Relaxed structures from a DFT study of the aqueous cleavage of the In-P bond of In(OH)2(H2O)-PH2 (a cluster model of InP) by water; 4 further explicit waters, hydrolysis

They can include metastable forms and fragments. Learned potentials proposed many of the starting structures.

The reactants' complex (16 H, 1 In, 8 O and 1 P atoms, singlet), relaxed in B3LYP-D4 in a continuum of water:
26
pbc="F F F"
O -1.813 -0.572 0.157
In -0.206 -1.115 1.387
O 0.948 0.648 1.436
O 0.956 -2.003 -0.338
P -0.288 -2.7 3.32
O 2.338 0.29 -0.808
O -0.12 3.051 0.971
O -1.598 1.838 -1.058
O -0.941 -1.628 -2.205
O 0.336 0.814 -2.743
H -2.659 -0.798 0.572
H 1.484 0.665 2.244
H 0.323 -2.023 -1.112
H 1.631 -1.325 -0.597
H -1.055 -1.799 4.111
H -1.43 -3.374 2.805
H 3.284 0.493 -0.756
H 1.938 0.55 0.072
H 0.309 2.172 1.179
H 0.601 3.615 0.654
H -1.109 2.375 -0.393
H -1.743 0.971 -0.596
H -1.445 -1.285 -1.424
H -0.504 -0.816 -2.556
H -0.339 1.266 -2.179
H 1.102 0.688 -2.143

The products' complex (16 H, 1 In, 8 O and 1 P atoms, singlet), relaxed in B3LYP-D4 in a continuum of water:
26
pbc="F F F"
O -0.398 1.497 -0.922
In 0.156 -0.334 -0.116
O -1.205 -1.462 0.98
O 2.083 -1.065 -0.412
P -1.473 3.122 2.123
O -0.492 -1.312 -2.095
O 1.714 -2.896 -2.288
O -0.609 1.012 -3.516
O 0.794 0.646 1.881
O -0.122 -1.404 3.401
H 0.234 -1.934 -2.362
H -1.459 -2.258 0.49
H 2.51 -1.244 0.44
H 2.325 -2.737 -3.023
H -1.91 3.922 3.209
H -1.436 4.174 1.174
H -2.761 2.651 1.764
H -0.522 -0.595 -2.781
H 2.003 -2.273 -1.559
H 0.102 2.219 -0.514
H -0.478 1.36 -2.587
H 0.207 1.23 -3.99
H 0.217 1.421 2.062
H 0.57 -0.019 2.586
H -0.577 -1.604 2.532
H 0.525 -2.116 3.524

An intermediate (16 H, 1 In, 8 O and 1 P atoms, singlet), relaxed in B3LYP-D4 in a continuum of water:
26
pbc="F F F"
O -1.829 0.589 -0.22
In 0.375 0.338 -0.721
O -0.186 0.881 -2.661
O 0.269 -1.663 -0.145
P 3.072 0.193 -1.413
O -2.706 -0.744 1.939
O 0.728 1.785 0.737
O -2.727 0.123 -2.767
O 0.892 0.741 3.18
O -0.244 -1.69 2.488
H -2.366 0.369 -1.019
H 0.449 0.548 -3.313
H -3.269 0.833 -3.143
H 1.09 -2.127 -0.368
H 3.701 1.389 -1.816
H 3.977 -0.247 -0.425
H -3.289 -1.489 1.729
H 3.434 -0.653 -2.481
H -1.778 0.415 -2.894
H 1.543 2.273 0.547
H -2.191 0.061 0.546
H 1.832 0.679 3.405
H 0.869 1.153 2.265
H -1.842 -1.157 2.218
H 0.196 -0.867 2.808
H 0.001 -1.733 1.521
